Relaxed crystal structures

Li6Ta3Cl13 (Fm-3m), relaxed in r2SCAN:
{"group": "Fm-3m", "cell": {"a": 16.034}, "sites": [["Ta", "24e", 0.1267, 0, 0], ["Cl", "48h", 0, 0.1518, 0.1518], ["Cl", "24e", 0.292, 0, 0], ["Cl", "32f", 0.3542, 0.3542, 0.3542], ["Li", "48i", 0.5, 0.1504, 0.1504]]}

Na6Ta3Cl13 (Fm-3m), relaxed in r2SCAN:
{"group": "Fm-3m", "cell": {"a": 16.749}, "sites": [["Ta", "24e", 0.1219, 0, 0], ["Cl", "48h", 0, 0.1455, 0.1455], ["Cl", "24e", 0.279, 0, 0], ["Cl", "32f", 0.3458, 0.3458, 0.3458], ["Na", "48i", 0.5, 0.1636, 0.1636]]}

Sc46Ta15Al47 (Fm-3m), relaxed in r2SCAN:
{"group": "Fm-3m", "cell": {"a": 20.17}, "sites": [["Ta", "4a", 0, 0, 0], ["Ta", "32f", 0.0806, 0.0806, 0.0806], ["Ta", "24e", 0.1629, 0, 0], ["Al", "48h", 0, 0.1595, 0.1595], ["Al", "32f", 0.1652, 0.1652, 0.1652], ["Al", "24e", 0.3273, 0, 0], ["Al", "48i", 0.5, 0.165, 0.165], ["Al", "32f", 0.3338, 0.3338, 0.3338], ["Al", "4b", 0.5, 0.5, 0.5], ["Sc", "96k", 0.084, 0.084, 0.2493], ["Sc", "48g", 0.0799, 0.25, 0.25], ["Sc", "8c", 0.25, 0.25, 0.25], ["Sc", "32f", 0.4177, 0.4177, 0.4177]]}

Sc2Ag3 (I4/mmm), relaxed in r2SCAN:
{"group": "I4/mmm", "cell": {"a": 3.503, "c": 15.599}, "sites": [["Ag", "2a", 0, 0, 0], ["Sc", "4e", 0, 0, 0.3941], ["Ag", "4e", 0, 0, 0.2025]]}

Sc29Ta8Ag43 (I-42m), relaxed in r2SCAN:
{"group": "I-42m", "cell": {"a": 19.71, "c": 31.463}, "sites": [["Ta", "8i", 0.0602, 0.0602, 0.0258], ["Ta", "8i", 0.1747, 0.1747, 0.0213], ["Ta", "16j", 0.1753, 0.9416, 0.0244], ["Ag", "8i", 0.3086, 0.3086, 0.0232], ["Ag", "8i", 0.4377, 0.4377, 0.0239], ["Ag", "16j", 0.3045, 0.0605, 0.0248], ["Ag", "16j", 0.435, 0.1877, 0.0231], ["Ag", "16j", 0.3078, 0.8161, 0.0247], ["Ag", "16j", 0.4346, 0.9375, 0.0227], ["Ag", "16j", 0.4368, 0.6871, 0.0234], ["Ta", "8i", 0.0584, 0.0584, 0.9227], ["Ta", "16j", 0.1803, 0.9354, 0.9248], ["Sc", "8i", 0.1856, 0.1856, 0.923], ["Sc", "8i", 0.3114, 0.3114, 0.9285], ["Sc", "8i", 0.4372, 0.4372, 0.9281], ["Sc", "16j", 0.3109, 0.0622, 0.9271], ["Sc", "16j", 0.4385, 0.1874, 0.9286], ["Sc", "16j", 0.3084, 0.8154, 0.9285], ["Sc", "16j", 0.4376, 0.9377, 0.9286], ["Sc", "16j", 0.4363, 0.688, 0.9284], ["Ta", "8i", 0.0616, 0.0616, 0.1229], ["Ag", "8i", 0.1859, 0.1859, 0.1276], ["Ag", "8i", 0.3111, 0.3111, 0.1241], ["Ag", "8i", 0.4381, 0.4381, 0.1247], ["Ag", "16j", 0.184, 0.9407, 0.1271], ["Ag", "16j", 0.3117, 0.0623, 0.1245], ["Ag", "16j", 0.4355, 0.1869, 0.1244], ["Ag", "16j", 0.3167, 0.8116, 0.1257], ["Ag", "16j", 0.4368, 0.9371, 0.1246], ["Ag", "16j", 0.4373, 0.6883, 0.1244], ["Sc", "8i", 0.0622, 0.0622, 0.8193], ["Sc", "8i", 0.188, 0.188, 0.8209], ["Sc", "8i", 0.3129, 0.3129, 0.8225], ["Sc", "8i", 0.4371, 0.4371, 0.8229], ["Sc", "16j", 0.1882, 0.9375, 0.8212], ["Sc", "16j", 0.3125, 0.0633, 0.822], ["Sc", "16j", 0.4393, 0.187, 0.8224], ["Sc", "16j", 0.3122, 0.813, 0.8219], ["Sc", "16j", 0.4373, 0.938, 0.8228], ["Sc", "16j", 0.4368, 0.6879, 0.8227], ["Ag", "8i", 0.0638, 0.0638, 0.2266], ["Ag", "8i", 0.1873, 0.1873, 0.2271], ["Ag", "8i", 0.3118, 0.3118, 0.2259], ["Ag", "8i", 0.438, 0.438, 0.2249], ["Ag", "16j", 0.1885, 0.9372, 0.2275], ["Ag", "16j", 0.3136, 0.0615, 0.2266], ["Ag", "16j", 0.4366, 0.1868, 0.226], ["Ag", "16j", 0.3139, 0.812, 0.2262], ["Ag", "16j", 0.4378, 0.938, 0.2262], ["Ag", "16j", 0.438, 0.6879, 0.2253]]}

Sc46Ta15Ag47 (Fm-3m), relaxed in r2SCAN:
{"group": "Fm-3m", "cell": {"a": 20.401}, "sites": [["Ta", "4a", 0, 0, 0], ["Ta", "32f", 0.0797, 0.0797, 0.0797], ["Ta", "24e", 0.1551, 0, 0], ["Ag", "48h", 0, 0.1633, 0.1633], ["Ag", "32f", 0.1651, 0.1651, 0.1651], ["Ag", "24e", 0.328, 0, 0], ["Ag", "48i", 0.5, 0.1658, 0.1658], ["Ag", "32f", 0.3334, 0.3334, 0.3334], ["Ag", "4b", 0.5, 0.5, 0.5], ["Sc", "96k", 0.0829, 0.0829, 0.2483], ["Sc", "48g", 0.0825, 0.25, 0.25], ["Sc", "8c", 0.25, 0.25, 0.25], ["Sc", "32f", 0.4169, 0.4169, 0.4169]]}

Sc7Ta2Al7 (Fmm2), relaxed in r2SCAN:
{"group": "Fmm2", "cell": {"a": 26.919, "b": 26.924, "c": 26.919}, "sites": [["Ta", "8c", 0, 0.06, 0.0293], ["Ta", "8c", 0, 0.1839, 0.0304], ["Ta", "16e", 0.1228, 0.063, 0.031], ["Al", "8c", 0, 0.307, 0.0292], ["Al", "8c", 0, 0.4389, 0.0303], ["Al", "16e", 0.1188, 0.1812, 0.0323], ["Al", "16e", 0.1256, 0.3136, 0.0314], ["Al", "16e", 0.2436, 0.0591, 0.0297], ["Al", "16e", 0.2521, 0.1899, 0.0303], ["Al", "16e", 0.3757, 0.0619, 0.031], ["Ta", "8c", 0, 0.0618, 0.9066], ["Ta", "16e", 0.1235, 0.0611, 0.9069], ["Al", "8c", 0, 0.1808, 0.9134], ["Al", "8c", 0, 0.3132, 0.907], ["Al", "8c", 0, 0.4372, 0.9072], ["Al", "16e", 0.1239, 0.1804, 0.9069], ["Al", "16e", 0.1256, 0.3145, 0.9059], ["Al", "16e", 0.2433, 0.0607, 0.9095], ["Al", "16e", 0.2512, 0.1891, 0.9087], ["Al", "16e", 0.3755, 0.0629, 0.9061], ["Ta", "8c", 0, 0.065, 0.1522], ["Al", "8c", 0, 0.1813, 0.1511], ["Al", "8c", 0, 0.3141, 0.1578], ["Al", "8c", 0, 0.4386, 0.1562], ["Al", "16e", 0.1182, 0.0658, 0.1487], ["Al", "16e", 0.1213, 0.183, 0.1522], ["Al", "16e", 0.1245, 0.315, 0.1557], ["Al", "16e", 0.2512, 0.0614, 0.1582], ["Al", "16e", 0.2522, 0.1874, 0.157], ["Al", "16e", 0.3758, 0.0631, 0.1551], ["Al", "8c", 0, 0.058, 0.7888], ["Al", "8c", 0, 0.1906, 0.7788], ["Al", "8c", 0, 0.3105, 0.7829], ["Al", "8c", 0, 0.4398, 0.776], ["Al", "16e", 0.1229, 0.0608, 0.7881], ["Al", "16e", 0.1237, 0.1892, 0.7803], ["Al", "16e", 0.1248, 0.3121, 0.7835], ["Al", "16e", 0.2523, 0.0594, 0.7782], ["Al", "16e", 0.2506, 0.1904, 0.7786], ["Al", "16e", 0.3739, 0.0613, 0.7829], ["Ta", "8d", 0.0627, 0, 0.9674], ["Ta", "8d", 0.1811, 0, 0.9699], ["Ta", "16e", 0.0625, 0.1208, 0.969], ["Sc", "8d", 0.3107, 0, 0.9688], ["Sc", "8d", 0.4369, 0, 0.968], ["Sc", "16e", 0.1872, 0.1262, 0.9706], ["Sc", "16e", 0.3114, 0.1231, 0.9691], ["Sc", "16e", 0.0642, 0.2482, 0.9675], ["Sc", "16e", 0.1842, 0.248, 0.9696], ["Sc", "16e", 0.0621, 0.3745, 0.9696], ["Ta", "8d", 0.0596, 0, 0.0924], ["Ta", "16e", 0.0587, 0.1233, 0.0903], ["Sc", "8d", 0.1851, 0, 0.0963], ["Sc", "8d", 0.3118, 0, 0.0927], ["Sc", "8d", 0.4376, 0, 0.0938], ["Sc", "16e", 0.1896, 0.1259, 0.0938], ["Sc", "16e", 0.311, 0.1232, 0.0923], ["Sc", "16e", 0.0622, 0.2504, 0.0939], ["Sc", "16e", 0.186, 0.2484, 0.0933], ["Sc", "16e", 0.0609, 0.3746, 0.0925], ["Ta", "8d", 0.0628, 0, 0.849], ["Sc", "8d", 0.1886, 0, 0.8434], ["Sc", "8d", 0.3111, 0, 0.8465], ["Sc", "8d", 0.4389, 0, 0.8433], ["Sc", "16e", 0.061, 0.1269, 0.8427], ["Sc", "16e", 0.19, 0.1255, 0.8419], ["Sc", "16e", 0.3097, 0.1241, 0.8442], ["Sc", "16e", 0.0617, 0.2486, 0.8465], ["Sc", "16e", 0.1867, 0.2484, 0.8452], ["Sc", "16e", 0.0615, 0.3761, 0.8429], ["Sc", "8d", 0.0647, 0, 0.2156], ["Sc", "8d", 0.1829, 0, 0.2147], ["Sc", "8d", 0.3157, 0, 0.2195], ["Sc", "8d", 0.4373, 0, 0.221], ["Sc", "16e", 0.0624, 0.1252, 0.22], ["Sc", "16e", 0.1859, 0.1242, 0.2178], ["Sc", "16e", 0.314, 0.1238, 0.2208], ["Sc", "16e", 0.0621, 0.2481, 0.2165], ["Sc", "16e", 0.1844, 0.2481, 0.2159], ["Sc", "16e", 0.0617, 0.3772, 0.2206]]}

Sc29Ta8Ag38Al5 (I-42m), relaxed in r2SCAN:
{"group": "I-42m", "cell": {"a": 19.589, "c": 31.765}, "sites": [["Ta", "8i", 0.0609, 0.0609, 0.025], ["Ta", "8i", 0.1753, 0.1753, 0.0234], ["Ta", "16j", 0.178, 0.9415, 0.0267], ["Ag", "8i", 0.3062, 0.3062, 0.0222], ["Ag", "8i", 0.4377, 0.4377, 0.0237], ["Al", "16j", 0.2952, 0.0586, 0.0228], ["Ag", "16j", 0.4358, 0.1879, 0.0229], ["Ag", "16j", 0.3066, 0.8224, 0.0237], ["Ag", "16j", 0.4324, 0.9371, 0.0226], ["Ag", "16j", 0.4365, 0.6872, 0.0233], ["Ta", "8i", 0.058, 0.058, 0.9233], ["Ta", "16j", 0.1828, 0.9368, 0.9229], ["Sc", "8i", 0.1849, 0.1849, 0.922], ["Sc", "8i", 0.3097, 0.3097, 0.9295], ["Sc", "8i", 0.4371, 0.4371, 0.9282], ["Sc", "16j", 0.311, 0.0617, 0.9235], ["Sc", "16j", 0.4378, 0.1873, 0.9283], ["Sc", "16j", 0.3096, 0.8156, 0.9275], ["Sc", "16j", 0.4368, 0.9375, 0.9288], ["Sc", "16j", 0.4358, 0.6879, 0.9288], ["Ta", "8i", 0.0641, 0.0641, 0.1239], ["Al", "8i", 0.183, 0.183, 0.1234], ["Ag", "8i", 0.3103, 0.3103, 0.1243], ["Ag", "8i", 0.4378, 0.4378, 0.124], ["Al", "16j", 0.1812, 0.9443, 0.1238], ["Ag", "16j", 0.3093, 0.0633, 0.1279], ["Ag", "16j", 0.4376, 0.1868, 0.1243], ["Ag", "16j", 0.3151, 0.8115, 0.1264], ["Ag", "16j", 0.4397, 0.9379, 0.1251], ["Ag", "16j", 0.4372, 0.6893, 0.124], ["Sc", "8i", 0.0613, 0.0613, 0.8198], ["Sc", "8i", 0.1856, 0.1856, 0.8216], ["Sc", "8i", 0.3127, 0.3127, 0.8227], ["Sc", "8i", 0.4372, 0.4372, 0.8236], ["Sc", "16j", 0.1879, 0.9372, 0.8197], ["Sc", "16j", 0.3108, 0.0627, 0.8213], ["Sc", "16j", 0.4384, 0.1866, 0.8227], ["Sc", "16j", 0.3112, 0.8124, 0.8221], ["Sc", "16j", 0.4368, 0.9374, 0.8225], ["Sc", "16j", 0.4371, 0.6878, 0.8234], ["Ag", "8i", 0.0635, 0.0635, 0.2278], ["Ag", "8i", 0.1878, 0.1878, 0.2273], ["Ag", "8i", 0.3123, 0.3123, 0.226], ["Ag", "8i", 0.4382, 0.4382, 0.2244], ["Ag", "16j", 0.1871, 0.9375, 0.2279], ["Ag", "16j", 0.3136, 0.0625, 0.2275], ["Ag", "16j", 0.4366, 0.1875, 0.2259], ["Ag", "16j", 0.3123, 0.8121, 0.2261], ["Ag", "16j", 0.4371, 0.9384, 0.2262], ["Ag", "16j", 0.4377, 0.6879, 0.2246]]}

(NH4)3Ta3Cl10 (R-3m), relaxed in r2SCAN:
{"group": "R-3m", "cell": {"a": 11.345, "c": 26.234}, "sites": [["Ta", "18h", 0.0846, 0.9154, 0.0448], ["Cl", "18h", 0.1925, 0.8075, 0.1023], ["Cl", "18h", 0.8983, 0.1017, 0.1074], ["Cl", "18f", 0.3037, 0, 0], ["Cl", "6c", 0, 0, 0.2579], ["N", "18h", 0.1502, 0.8498, 0.2222], ["H", "18h", 0.0998, 0.9002, 0.2354], ["H", "18h", 0.1517, 0.8483, 0.183], ["H", "36i", 0.1031, 0.7506, 0.2345]]}

(NH4)5KTa6Cl20 (Cm), relaxed in r2SCAN:
{"group": "Cm", "cell": {"a": 18.329, "b": 11.421, "c": 10.649, "beta": 122.33}, "sites": [["K", "2a", 0.5005, 0, 0.522], ["Ta", "2a", 0.1298, 0, 0.1244], ["Ta", "2a", 0.8672, 0, 0.8765], ["Ta", "4b", 0, 0.1264, 0.8668], ["Ta", "4b", 0.9973, 0.1264, 0.1338], ["Cl", "2a", 0.3004, 0, 0.2843], ["Cl", "2a", 0.6993, 0, 0.7187], ["Cl", "4b", -0.0001, 0.2844, 0.6909], ["Cl", "4b", 0.994, 0.29, 0.3063], ["Cl", "2a", 0.0023, 0, 0.68], ["Cl", "2a", 0.9952, 0, 0.3218], ["Cl", "4b", 0.1582, 0.1512, 0.9893], ["Cl", "4b", 0.8396, 0.1521, 0.0122], ["Cl", "4b", 0.0002, 0.3009, 0.0015], ["Cl", "4b", 0.1542, 0.1503, 0.3098], ["Cl", "4b", 0.8433, 0.1509, 0.6932], ["Cl", "2a", 0.2694, 0, 0.7293], ["Cl", "2a", 0.7195, 0, 0.2935], ["N", "2a", 0.3777, 0, 0.0694], ["N", "4b", 0.1549, 0.22, 0.6414], ["N", "4b", 0.8364, 0.2045, 0.3561], ["H", "2a", 0.3419, 0, 0.9524], ["H", "2a", 0.3374, 0, 0.1091], ["H", "4b", 0.4162, 0.0727, 0.1107], ["H", "4b", 0.195, 0.146, 0.6743], ["H", "4b", 0.7948, 0.1308, 0.3343], ["H", "4b", 0.1137, 0.2167, 0.679], ["H", "4b", 0.8705, 0.1946, 0.3062], ["H", "4b", 0.19, 0.2958, 0.6809], ["H", "4b", 0.8013, 0.2799, 0.317], ["H", "4b", 0.1174, 0.2256, 0.5277], ["H", "4b", 0.8802, 0.2145, 0.468]]}

Sc29Ta8Ag38Al5 (P4/mmm), relaxed in r2SCAN:
{"group": "P4/mmm", "cell": {"a": 3.462, "c": 126.489}, "sites": [["Al", "1a", 0, 0, 0], ["Ta", "2h", 0.5, 0.5, 0.0114], ["Ta", "2g", 0, 0, 0.0233], ["Ta", "2h", 0.5, 0.5, 0.0358], ["Ta", "2g", 0, 0, 0.0475], ["Al", "2h", 0.5, 0.5, 0.0586], ["Sc", "2g", 0, 0, 0.0722], ["Ag", "2h", 0.5, 0.5, 0.0854], ["Sc", "2g", 0, 0, 0.0987], ["Al", "2h", 0.5, 0.5, 0.112], ["Sc", "2g", 0, 0, 0.1251], ["Ag", "2h", 0.5, 0.5, 0.1378], ["Sc", "2g", 0, 0, 0.1516], ["Ag", "2h", 0.5, 0.5, 0.165], ["Sc", "2g", 0, 0, 0.1781], ["Ag", "2h", 0.5, 0.5, 0.1915], ["Sc", "2g", 0, 0, 0.2047], ["Ag", "2h", 0.5, 0.5, 0.218], ["Sc", "2g", 0, 0, 0.2313], ["Ag", "2h", 0.5, 0.5, 0.2446], ["Sc", "2g", 0, 0, 0.2579], ["Ag", "2h", 0.5, 0.5, 0.2716], ["Sc", "2g", 0, 0, 0.2845], ["Ag", "2h", 0.5, 0.5, 0.2966], ["Ag", "2g", 0, 0, 0.3085], ["Sc", "2h", 0.5, 0.5, 0.3205], ["Ag", "2g", 0, 0, 0.3325], ["Ag", "2h", 0.5, 0.5, 0.3444], ["Sc", "2g", 0, 0, 0.3564], ["Ag", "2h", 0.5, 0.5, 0.3684], ["Ag", "2g", 0, 0, 0.3803], ["Sc", "2h", 0.5, 0.5, 0.3923], ["Ag", "2g", 0, 0, 0.4043], ["Ag", "2h", 0.5, 0.5, 0.4162], ["Sc", "2g", 0, 0, 0.4282], ["Ag", "2h", 0.5, 0.5, 0.4402], ["Ag", "2g", 0, 0, 0.4521], ["Sc", "2h", 0.5, 0.5, 0.4641], ["Ag", "2g", 0, 0, 0.4761], ["Ag", "2h", 0.5, 0.5, 0.488], ["Sc", "1b", 0, 0, 0.5]]}

Sc29Ta8Ag38Al5 (I-42m), relaxed in r2SCAN:
{"group": "I-42m", "cell": {"a": 19.678, "c": 31.422}, "sites": [["Ta", "8i", 0.0607, 0.0607, 0.026], ["Ta", "8i", 0.1749, 0.1749, 0.0238], ["Ta", "16j", 0.1759, 0.9399, 0.0245], ["Ag", "8i", 0.3096, 0.3096, 0.0232], ["Ag", "8i", 0.4374, 0.4374, 0.0238], ["Ag", "16j", 0.3058, 0.0603, 0.0253], ["Ag", "16j", 0.4351, 0.1876, 0.0229], ["Ag", "16j", 0.3068, 0.8157, 0.024], ["Ag", "16j", 0.4346, 0.9376, 0.0229], ["Ag", "16j", 0.4369, 0.6874, 0.0236], ["Ta", "8i", 0.0584, 0.0584, 0.9228], ["Ta", "16j", 0.1846, 0.9377, 0.9237], ["Sc", "8i", 0.1853, 0.1853, 0.9227], ["Sc", "8i", 0.3113, 0.3113, 0.9286], ["Sc", "8i", 0.4375, 0.4375, 0.9282], ["Sc", "16j", 0.3104, 0.0633, 0.9272], ["Sc", "16j", 0.4384, 0.1872, 0.9282], ["Sc", "16j", 0.3086, 0.8149, 0.9285], ["Sc", "16j", 0.438, 0.9374, 0.9286], ["Sc", "16j", 0.4366, 0.688, 0.9283], ["Ta", "8i", 0.0641, 0.0641, 0.1237], ["Al", "8i", 0.1822, 0.1822, 0.1224], ["Ag", "8i", 0.3103, 0.3103, 0.1247], ["Ag", "8i", 0.438, 0.438, 0.1244], ["Al", "16j", 0.182, 0.9433, 0.1232], ["Al", "16j", 0.3128, 0.061, 0.1243], ["Ag", "16j", 0.4315, 0.1863, 0.1246], ["Ag", "16j", 0.3161, 0.812, 0.1263], ["Ag", "16j", 0.4334, 0.9403, 0.125], ["Ag", "16j", 0.4355, 0.6873, 0.1245], ["Sc", "8i", 0.0614, 0.0614, 0.82], ["Sc", "8i", 0.1863, 0.1863, 0.8217], ["Sc", "8i", 0.3125, 0.3125, 0.8222], ["Sc", "8i", 0.4372, 0.4372, 0.823], ["Sc", "16j", 0.1888, 0.9376, 0.8209], ["Sc", "16j", 0.3104, 0.0636, 0.822], ["Sc", "16j", 0.4395, 0.1866, 0.8226], ["Sc", "16j", 0.3098, 0.8135, 0.8225], ["Sc", "16j", 0.4373, 0.9373, 0.8226], ["Sc", "16j", 0.4368, 0.6878, 0.823], ["Ag", "8i", 0.0643, 0.0643, 0.2269], ["Ag", "8i", 0.1868, 0.1868, 0.2268], ["Ag", "8i", 0.3115, 0.3115, 0.226], ["Ag", "8i", 0.4384, 0.4384, 0.2248], ["Ag", "16j", 0.1872, 0.9372, 0.2274], ["Ag", "16j", 0.314, 0.0612, 0.2263], ["Ag", "16j", 0.4357, 0.1876, 0.2259], ["Ag", "16j", 0.3138, 0.8117, 0.2262], ["Ag", "16j", 0.4367, 0.9386, 0.2261], ["Ag", "16j", 0.438, 0.6885, 0.225]]}
